Relaxed point defects in CdSe (F-43m)

Each is one defect in a periodic cell, named by the atoms that it adds and removes. Nearby atoms may have rearranged, and its site needn't be the most stable one. Unless it was free, the lattice is the bulk crystal's, which may come from another functional.

One Se vacancy (Cd32Se31), relaxed in r2SCAN+rVV10:
63
Lattice="0 12.2024 0 -12.2024 0 0 -12.2024 12.2024 12.2024" pbc="T T T"
Cd -6.201 6.048 0.02
Cd -2.996 9.253 0.02
Cd -11.882 0.529 0.318
Cd -9.68 2.732 0.318
Se -7.804 4.436 1.441
Se -13.586 10.856 1.441
Se -4.557 1.533 1.516
Se -13.667 4.517 1.516
Se -10.683 7.609 1.516
Se -4.542 7.594 1.469
Se -7.595 10.647 1.48
Cd -11.882 2.732 2.52
Cd -6.127 3.084 2.958
Cd -15.21 6.059 3.023
Cd -9.153 6.052 3.047
Cd -6.047 9.099 3.026
Cd -12.234 9.179 2.958
Cd -15.202 12.205 3.047
Cd -8.847 11.9 3.352
Se -10.759 4.436 4.395
Se -13.586 13.811 4.395
Se -4.594 4.567 4.535
Se -13.717 7.646 4.535
Se -7.641 7.62 4.559
Se -10.72 10.647 4.605
Se -4.568 10.693 4.559
Se -7.595 13.772 4.605
Cd -12.18 6.048 5.999
Cd -15.198 15.232 5.999
Cd -15.238 9.158 6.094
Cd -12.234 12.294 6.073
Cd -9.241 15.286 6.073
Cd -6.105 18.29 6.094
Cd -9.173 9.099 6.153
Cd -18.249 12.225 6.153
Se -16.791 7.641 7.611
Se -13.717 10.717 7.606
Se -7.641 10.693 7.631
Se -10.683 13.736 7.643
Se -13.741 16.793 7.578
Se -7.665 16.769 7.606
Se -16.744 13.783 7.658
Se -10.731 19.796 7.658
Cd -12.235 15.288 9.146
Cd -15.26 18.313 9.142
Cd -12.18 9.253 9.204
Cd -21.355 12.205 9.2
Cd -15.21 12.229 9.192
Cd -18.403 15.232 9.204
Cd -21.379 18.262 9.192
Cd -18.308 21.36 9.164
Se -16.796 10.717 10.685
Se -13.667 13.736 10.735
Se -22.886 16.719 10.735
Se -16.824 16.793 10.661
Se -19.867 19.848 10.685
Se -13.741 19.876 10.661
Se -22.961 10.856 10.816
Se -20.007 13.811 10.816
Cd -18.329 12.294 12.168
Cd -15.256 15.288 12.167
Cd -12.235 18.308 12.167
Cd -21.444 21.382 12.168
